Relaxed structures: amorphous Ge21As13Se66

A learned potential made each cell by melting and quenching, and DFT then relaxed it at 0 K.

A cell of the glass, with its volume free (As12Ge21Se65), relaxed in r2SCAN+rVV10:
98
Lattice="14.4232 0 0 0 14.4232 0 0 0 14.4232" pbc="T T T"
Se 6.981 10.487 0.024
Ge 11.289 8.006 0.211
As 7.988 8.305 0.286
Se 1.301 5.87 0.398
Se 13.402 9.115 0.46
Ge 11.242 13.917 0.694
Se 7.742 0.206 0.947
Se 8.581 4.912 0.923
Se 13.767 2.525 0.962
Se 6.217 4.79 1.112
Se 13.14 12.909 1.718
Se 9.764 1.032 1.782
Ge 0.056 7.387 1.755
Ge 3.808 9.595 1.783
Se 9.791 8.442 1.995
Se 5.984 8.21 2.556
Se 4.834 13.044 2.552
Se 1.614 11.901 2.728
Se 0.627 1.831 2.799
Ge 7.176 13.36 2.879
Se 12.887 6.105 3.035
Se 9.093 5.509 3.125
Se 1.946 8.052 3.096
Se 8.271 11.276 3.207
Se 4.593 2.043 3.321
Ge 6.186 3.818 3.294
Ge 13.61 0.046 3.437
As 6.157 10.21 3.885
Se 8.432 3.366 3.984
Ge 1.16 10.162 4.126
Se 13.23 10.049 4.361
Se 11.648 0.944 4.463
Se 7.788 0.277 4.739
Se 4.095 13.131 4.792
Se 5.2 5.12 5.04
Se 13.841 6.218 5.172
Se 0.253 13.704 5.371
Ge 4.229 2.978 5.462
Se 10.497 8.245 5.697
Ge 12.876 8.276 5.879
Se 6.953 9.34 6
Ge 5.892 14.14 6.032
Se 1.945 3.317 6.05
Se 2.539 10.179 6.086
As 12.923 0.586 6.489
As 8.186 11.362 6.543
As 1.768 8.094 7.091
Se 5.144 1.634 7.227
Se 11.447 13.221 7.24
Se 11.262 4.772 7.713
Se 6.625 12.74 7.817
Ge 9.714 8.339 7.927
Se 13.976 8.643 7.946
Se 7.915 6.771 8.128
Se 4.307 5.059 8.344
As 2.407 3.541 8.402
Se 0.474 12.435 8.45
Se 0.599 5.172 8.611
Se 9.08 10.508 8.624
Se 7.944 2.967 8.899
Ge 9.212 4.954 8.87
Ge 12.766 13.09 9.184
Se 2.608 8.498 9.348
Se 3.744 11.897 9.363
Se 11.321 8.176 9.646
As 12.118 5.886 9.717
As 10.735 1.548 9.768
Se 13.075 0.863 10.038
Ge 1.523 6.606 10.294
Ge 1.738 12.483 10.443
Se 9.378 14.098 10.473
Ge 4.648 4.71 10.658
Se 6.21 9.523 10.939
Se 12.166 11.57 10.898
Se 10.123 5.256 11.119
Se 5.005 2.396 11.195
Ge 7.205 3.265 11.161
Ge 4.714 11.289 11.443
Se 2.571 0.031 11.525
Se 6.7 5.57 11.496
Se 14.168 7.462 11.673
Se 2.934 5.644 11.947
As 10.789 2.847 12.022
Se 14.103 3.587 12.075
Se 6.324 12.939 12.07
Ge 10.872 13.163 12.066
Se 1.026 11.039 12.165
As 7.728 10.958 12.208
Se 8.579 2.409 12.866
Se 9.796 8.527 12.896
Se 12.033 0.554 13.088
Ge 13.983 5.655 13.242
Se 0.993 0.16 13.288
As 3.121 11.174 13.387
As 1.116 2.491 13.763
Se 3.257 8.858 13.908
Se 10.183 12.062 14.044
Se 11.873 5.66 14.399

A cell of the glass, with its volume free (As14Ge21Se67), relaxed in r2SCAN+rVV10:
102
Lattice="14.6046 0 0 0 14.6046 0 0 0 14.6046" pbc="T T T"
As 8.314 5.627 0.041
Se 3.974 4.907 0.206
Se 5.325 13.715 0.528
Se 3.221 8.73 1.062
Se 10.848 1.108 1.302
Ge 6.193 1.199 1.299
Ge 10.39 3.449 1.36
Se 12.771 10.755 1.359
Se 0 6.632 1.537
As 9.272 7.385 1.485
As 6.897 10.241 1.843
Se 2.094 13.278 1.921
As 14.363 13.786 2.027
Se 8.259 4.26 2.061
Se 4.327 2.268 2.309
Se 7.079 7.864 2.392
Se 0.052 1.528 2.55
Ge 1.752 7.682 2.651
Ge 12.378 1.762 3.037
Se 12.007 4.1 2.965
Se 7.614 1.049 3.229
Se 8.638 11.253 3.241
Ge 13.292 9.885 3.529
Se 5.166 10.756 3.48
Se 1.024 9.548 3.932
Se 2.87 6.087 3.999
Ge 5.741 2.185 4.203
Se 11.648 8.306 4.197
As 11.469 13.078 4.228
Se 5.841 4.499 4.79
Se 13.425 11.812 4.934
Ge 7.022 11.032 4.959
Se 11.892 0.672 5.126
Se 1.743 13.572 5.642
Se 4.882 0.608 5.707
As 2.582 1.249 5.724
Se 11.231 5.51 5.939
As 2.641 7.405 6.002
Se 7.478 8.977 6.031
Se 10.351 12.193 6.168
As 12.47 7.557 6.339
As 8.743 13.967 6.345
Se 8.511 2.723 6.591
Se 3.919 10.534 6.609
Se 6.802 12.586 6.778
Ge 6.803 4.288 6.939
Se 1.143 5.967 7.225
Se 4.604 6.767 7.241
Ge 5.537 8.969 7.39
Se 0.147 9.794 7.643
Se 10.907 8.767 7.743
Se 7.791 6.276 7.817
Se 11.377 4.564 8.04
Ge 1.343 13.829 7.963
Se 2.245 1.395 8.163
Ge 2.346 10.352 8.433
Se 13.589 13.736 8.356
Se 5.216 3.567 8.602
Se 9.515 14.48 8.61
Ge 0.68 7.74 8.749
Ge 8.27 1.897 8.8
Se 5.951 1.376 8.982
Ge 9.472 5.364 9.226
Se 14.1 3.039 9.423
Se 2.465 12.423 9.559
Se 5.941 9.1 9.724
Ge 11.737 8.174 9.89
Ge 13.731 0.779 10.03
Se 13.577 6.654 9.973
Se 2.572 8.551 9.959
As 6.46 11.434 10.195
Se 8.834 3.455 10.526
Se 8.737 10.859 10.677
Se 12.922 10.047 10.912
Se 9.951 6.984 10.971
Se 2.565 3.858 11.148
Se 11.72 1.092 11.203
As 12.46 3.428 11.197
Se 1.054 0.263 11.332
Se 5.546 5.921 11.352
Se 7.354 14.249 11.383
As 9.423 12.961 11.667
Se 5.611 2.116 12.443
Ge 1.252 2.371 12.468
Se 5.469 11.219 12.452
Ge 4.438 4.183 12.595
Se 11.742 11.148 12.567
Se 1.377 6.857 12.737
Se 5.394 7.729 12.869
Se 13.849 3.455 13.165
Ge 6.706 13.033 13.335
Se 12.552 7.469 13.603
Se 10.387 4.55 13.881
Ge 3.409 7.066 13.987
Se 7.21 2.414 14.115
Se 8.932 12.668 14.059
As 1.969 13.891 14.163
Se 14.175 13.877 14.218
As 0.148 8.218 14.307
Ge 11.566 9.474 14.318
Se 2.353 1.705 14.436
Se 9.237 9.164 14.446

A cell of the glass, with its volume free (As12Ge21Se65), relaxed in r2SCAN+rVV10:
98
Lattice="14.3654 0 0 0 14.3654 0 0 0 14.3654" pbc="T T T"
Se 13.87 0.564 0.179
Se 2.56 2.606 0.165
As 4.431 12.687 0.271
Se 6.699 9.581 0.722
As 9.003 8.936 0.862
Ge 11.874 1.455 1.091
Se 3.496 10.655 1.247
Se 8.448 5.587 1.474
Se 10.202 10.966 1.511
Ge 7.845 3.313 1.621
Se 5.524 2.676 1.748
Se 12.075 3.709 1.854
Se 11.796 7.467 2.078
Se 1.388 8.014 2.241
Se 5.082 6.38 2.397
Se 4.163 13.981 2.351
Se 11.545 14.112 2.727
As 5.947 9.212 2.986
Se 2.138 4.197 3.231
Ge 4.51 4.283 3.259
Ge 3.979 11.818 3.282
Ge 13.642 8.1 3.375
Se 1.091 0.458 3.452
Se 8.761 2.164 3.491
As 7.275 5.996 3.54
Ge 10.627 3.619 3.756
Ge 1.782 6.445 4.009
Se 7.931 8.271 4.008
Se 6.139 11.325 4.137
Ge 13.221 0.43 4.21
Se 10.175 5.691 4.649
Se 13.428 10.18 4.567
Se 2.209 11.414 4.809
Se 13.993 6.366 4.969
Se 12.529 2.619 5.172
Se 9.899 10.742 5.261
Ge 2.178 13.739 5.32
Se 3.348 7.501 5.446
Se 5.18 4.021 5.538
Se 4.471 0.013 5.591
Se 11.777 9.448 6.022
Se 12.8 13.507 6.159
As 3.16 2.941 6.29
Se 9.484 1.237 7.018
Ge 11.832 1.161 7.001
Se 1.513 4.511 7.229
Ge 8.664 10.512 7.263
Se 11.932 4.941 7.412
As 9.952 6.372 7.399
Se 7.093 8.713 7.407
Ge 2.539 6.608 7.486
Se 7.338 12.459 7.494
Se 1.537 14.189 7.536
Se 8.165 4.831 7.782
As 3.953 14.352 7.983
Se 3.455 10.538 8.178
Se 4.214 2.339 8.382
Se 4.675 6.58 8.519
Ge 9.069 13.762 8.471
Se 0.714 7.748 8.559
Se 11.078 12.476 8.721
Se 12.997 1.678 8.96
Se 10.139 10.365 9.146
Ge 12.042 3.838 9.482
Ge 1.683 9.651 9.549
Se 9.974 6.997 9.82
Se 6.939 8.985 9.759
Ge 4.88 10.194 10.037
As 8.522 5.128 10.164
Se 0.248 11.239 10.404
Se 8.123 0.174 10.482
Se 10.104 3.336 10.712
Se 13.66 4.919 10.807
Ge 4.103 6.644 10.81
As 7.674 12.257 11.197
Se 2.903 4.658 11.267
Se 5.233 12.152 11.305
Se 1.181 1.657 11.391
As 5.204 3.725 11.408
Se 3.208 8.877 11.418
Ge 12.657 9.997 11.672
Se 5.065 1.344 11.833
Se 6.128 6.692 12.11
Se 11.77 12.321 12.368
Ge 2.953 1.029 12.816
Se 9.322 9.316 12.826
As 12.533 4.648 12.93
Se 11.156 6.66 12.974
Se 2.421 13.165 13.408
As 0.353 2.542 13.5
Se 5.668 4.822 13.503
Se 7.943 12.766 13.502
Ge 9.979 11.482 13.575
Se 8.697 2.796 13.808
Se 13.932 9.566 13.797
Se 10.063 0.928 14
Se 14.361 5.684 14.14
Ge 12.885 7.559 14.322

A cell of the glass, with its volume free (As14Ge21Se67), relaxed in r2SCAN+rVV10:
102
Lattice="14.608 0 0 0 14.608 0 0 0 14.608" pbc="T T T"
Se 11.279 2.055 0.013
Se 3.418 9.464 0.186
Ge 13.295 0.85 0.315
Ge 2.833 4.767 0.342
Se 9.628 6.15 0.423
Se 9.282 12.563 0.51
Se 6.131 0.707 0.607
Ge 1.537 10.92 0.745
Ge 5.583 10.224 0.812
As 6.224 3.117 0.893
Se 0.771 5.776 1.022
As 3.828 0.47 1.286
Ge 8.275 7.841 1.361
Se 12.995 13.353 1.353
Se 14.544 9.367 1.596
Se 0.244 1.959 1.73
Se 8.205 2.838 2.275
Ge 8.878 5.098 2.444
Se 12.314 5.054 2.358
Se 9.736 9.389 2.432
Se 3.575 4.172 2.526
Se 4.108 13.074 2.606
As 1.777 12.516 2.679
Se 7.077 6.57 2.984
Ge 1.617 5.357 3.216
Se 5.803 9.96 3.172
Ge 13.435 3.115 3.265
Ge 0.877 9.039 3.736
Ge 8.073 10.214 3.863
Se 10.674 5.296 4.013
Se 2.388 10.803 4.233
Se 11.96 1.557 4.289
As 5.256 1.86 4.302
Se 2.45 7.295 4.273
Se 8.688 12.399 4.566
Se 3.007 1.301 4.768
Se 0.324 4.125 4.82
As 13.453 8.902 5.11
Se 12.961 11.258 5.077
As 5.548 4.159 5.393
Se 6.449 0.519 5.905
Se 8.063 9.138 5.999
As 0.58 0.138 6.635
As 12.49 2.055 6.588
Ge 8.513 11.368 6.697
Se 7.301 3.371 6.816
Se 3.712 4.246 6.948
Ge 3.328 1.925 7.034
Se 0.14 9.188 7.142
Se 1.467 12.598 7.185
As 13.921 11.429 7.312
Se 10.237 2.006 7.388
Se 4.058 10.346 7.413
Se 12.96 14.451 7.458
Se 4.996 0.419 7.791
Se 7.694 5.483 7.817
Se 11.34 5.485 7.776
Se 11.123 7.801 8.118
Se 10.395 11.761 8.109
Se 6.823 12.118 8.187
Se 1.412 1.603 8.37
Se 4.223 7.115 8.427
As 5.643 9.029 8.698
Ge 5.884 5.678 9.349
Se 0.104 6.72 9.489
Ge 3.355 11.029 9.59
Ge 8.681 12.534 9.599
As 10.59 1.317 9.718
Se 13.237 3.26 9.841
Se 8.412 0.276 9.986
Ge 12.63 7.821 9.961
Se 1.122 10.296 9.968
Ge 11.31 4.668 10.056
Se 3.17 13.393 10.076
Se 4.877 3.831 10.451
Se 12.542 10.082 10.663
Se 9.577 3.236 10.791
As 1.589 8.047 10.824
Se 4.919 9.874 10.899
Se 6.931 6.703 11.259
Se 5.153 13.781 11.284
Se 11.512 6.453 11.572
Se 8.475 11.317 11.601
Se 1.339 4.085 11.929
Ge 13.836 2.953 12.147
Ge 5.701 4.988 12.376
Se 11.308 13.521 12.372
Se 14.26 0.697 12.72
Ge 13.669 9.931 12.79
Se 0.335 7.955 12.933
As 8.909 13.364 12.853
As 4.199 12.39 12.998
Se 0.559 11.728 13.269
Se 7.29 3.557 13.418
Se 2.579 2.878 13.52
Se 12.392 3.941 13.786
Se 4.249 6.276 13.777
Se 2.72 14.066 14.02
Se 7.038 8.772 14.209
Se 11.793 9.963 14.26
Se 6.109 12.339 14.433
Ge 11.508 12.32 14.406

A cell of the glass, with its volume free (As12Ge21Se65), relaxed in r2SCAN+rVV10:
98
Lattice="14.6016 0 0 0 14.6016 0 0 0 14.6016" pbc="T T T"
Ge 9.671 12.168 0.354
Se 14.215 5.838 0.628
Se 7.323 11.861 0.582
Se 6.141 1.176 0.814
Ge 1.896 13.322 0.786
Se 6.575 5.843 1.278
Ge 12.153 6.765 1.322
Se 9.2 3.268 1.408
Se 12.625 2.557 1.674
Se 8.758 8.862 1.69
Se 3.913 12.431 1.684
Se 12.758 8.971 1.929
Se 2.754 6.869 2.055
As 2.744 9.323 2.129
Se 5.146 9.445 2.129
Se 1.88 3.181 2.291
Ge 14.327 4.12 2.264
Se 10.887 12.171 2.401
Ge 7.633 1.848 2.511
Ge 5.049 7.125 2.546
Se 0.556 14.258 2.531
Ge 10.681 9.836 2.69
As 10.905 3.404 3.108
Se 11.225 5.802 3.292
As 7.471 5.256 3.441
Se 8.507 14.459 3.482
Se 6.228 3.209 3.844
Ge 3.331 12.891 3.954
Se 3.992 0.558 4.105
Se 0.968 12.548 4.075
Se 14.256 4.897 4.489
As 1.896 3.96 4.63
Se 5.857 6.58 4.699
Se 9.948 9.073 4.78
Se 4.714 11.445 5.189
Se 12.14 0.732 5.295
Se 13.644 8.534 5.298
Ge 9.788 0.357 5.436
As 6.529 1.117 6.027
Se 1.09 2.157 6.03
Ge 3.19 1.124 6.291
As 11.677 9.399 6.425
Se 9.95 12.843 6.571
Se 8.696 2.067 6.699
Se 1.97 9.834 6.864
Se 4.882 2.566 7.165
Se 13.896 12.446 7.243
Ge 4.731 12.663 7.249
Ge 11.991 13.879 7.227
Se 11.087 7.246 7.362
Ge 0.141 8.421 7.411
Se 0.498 6.08 7.584
Se 2.721 13.843 7.649
Se 6.682 13.89 7.651
As 9.418 8.078 8.857
Se 5.084 10.971 8.884
Ge 2.894 10.096 9.025
Se 11.615 0.663 9.117
Se 2.595 4.095 9.343
Se 13.517 9.121 9.329
Se 10.382 10.245 9.294
As 9.3 0.059 9.394
Ge 14.099 11.445 9.424
Se 3.163 7.871 9.747
Se 13.358 4.098 9.773
Se 8.278 11.256 9.815
Se 6.808 2.325 9.908
As 0.739 5.549 9.938
Se 0.573 0.678 10.141
Se 6.386 6.177 10.162
Se 1.674 11.636 10.352
Se 10.299 6.666 10.585
Se 8.949 1.903 10.923
Se 12.677 12.387 11.027
Se 9.135 12.958 11.141
Ge 14.153 2.495 11.288
As 2.975 2.779 11.367
Ge 6.344 4.127 11.399
Ge 8.203 6.505 11.642
As 14.24 14.022 12.013
As 3.452 7.766 12.162
Se 6.019 14.217 12.166
Se 12.647 1.206 12.589
Se 1.141 3.611 12.686
Se 3.938 13.362 12.697
Se 4.471 4.022 12.818
Se 7.573 8.429 12.839
Se 8.165 4.482 12.877
Se 4.219 9.964 12.854
Se 1.206 8.145 12.994
Se 10.717 10.652 13.435
Se 2.581 0.406 13.847
Se 10.989 6.775 13.849
Ge 9.566 8.685 14.088
Se 0.746 11.613 14.208
Ge 7.273 14.054 14.239
Se 9.652 14.416 14.161
Ge 2.305 9.805 14.3

A cell of the glass, with its volume free (As14Ge21Se67), relaxed in r2SCAN+rVV10:
102
Lattice="14.6322 0 0 0 14.6322 0 0 0 14.6322" pbc="T T T"
Se 13.194 12.52 0.101
Se 7.694 11.092 0.382
Se 3.411 11.452 0.721
As 12.236 0.029 0.77
Se 4.239 0.377 0.754
Se 2.492 7.161 0.756
As 7.51 13.397 1.239
Se 1.056 8.762 1.698
Se 11.518 3.436 1.893
Se 3.029 3.531 1.947
Se 9.351 4.473 1.887
Se 14.106 5.265 2.08
As 12.788 11.321 2.12
Ge 1.82 5.53 2.345
As 10.295 11.242 2.275
Ge 4.082 13.182 2.253
Se 9.617 13.588 2.389
Se 11.059 7.466 2.696
Se 5.987 5.572 2.938
Se 6.217 12.778 3.196
Se 5.853 1.893 3.307
Se 4.59 9.227 3.258
As 0.977 11.855 3.345
Ge 2.284 8.856 3.725
As 4.525 3.826 3.812
Se 7.821 9.31 3.923
Se 13.481 12.853 3.855
As 12.965 8.313 3.962
Se 2.564 13.512 4.049
Se 11.866 3.074 4.174
Ge 4.926 7.138 4.335
Ge 13.718 4.636 4.372
Se 2.488 6.559 4.609
Ge 9.845 8.209 4.583
Se 0.935 3.399 5.033
Se 1.18 10.276 5.231
Se 11.536 9.651 5.44
Ge 5.867 1.438 5.632
Se 13.336 6.597 5.666
Se 8.957 2.896 5.755
Se 9.397 6.347 5.979
Ge 6.854 9.332 6.104
Se 7.239 14.214 6.144
Se 5.248 11.049 6.296
Se 3.665 1.041 6.421
Se 5.658 7.287 6.579
Se 10.341 13.592 6.609
Se 6.873 3.301 6.746
Ge 10.012 1.269 7.225
Se 12.278 2.057 7.271
Ge 0.926 3.133 7.517
Se 8.615 9.859 7.605
Se 3.164 4.348 7.921
Ge 9.378 7.644 7.953
Se 12.192 13.224 7.996
Se 2.429 8.129 8.218
As 6.826 0.122 8.483
As 4.042 2.198 8.526
Se 14.093 4.937 8.477
Ge 5.479 11.34 8.647
As 0.127 8.011 8.813
Se 14.32 10.379 8.86
Se 11.501 7.752 8.966
Ge 12.48 3.39 9.222
Se 3.259 11.963 9.243
Se 8.826 1.224 9.304
Se 7.375 12.598 9.365
Se 2.101 1.082 9.484
Se 10.316 4.226 9.59
Se 8.21 6.76 9.815
Se 5.625 9.291 9.85
Ge 3.271 9.656 9.853
As 11.223 13.289 10.222
Se 10.588 10.939 10.495
As 3.916 5.726 10.608
As 10.436 6.386 10.687
Se 5.61 3.969 10.763
Ge 12.916 10.639 10.751
Se 13.417 1.878 10.867
As 1.803 4.303 11.031
Se 13.427 12.944 11.156
Ge 0.45 7.883 11.29
Ge 2.966 1.001 11.686
Se 5.374 0.683 11.82
Se 2.326 9.231 11.966
Se 13.195 8.906 12.347
Se 5.563 13.017 12.332
Se 0.427 5.777 12.403
Se 1.838 13.771 12.623
Se 2.535 3.003 12.932
Ge 6.079 4.907 12.907
Se 4.492 6.605 12.879
Ge 12.349 2.13 12.957
Se 8.214 5.957 13.162
Se 11.523 4.332 13.314
Se 10.771 0.433 13.484
Se 7.997 2.14 13.783
Ge 3.774 13.253 13.857
Ge 9.297 4.1 14.175
Se 13.982 1.522 14.542
Se 9.983 11.06 14.534
Se 6.093 3.271 14.626
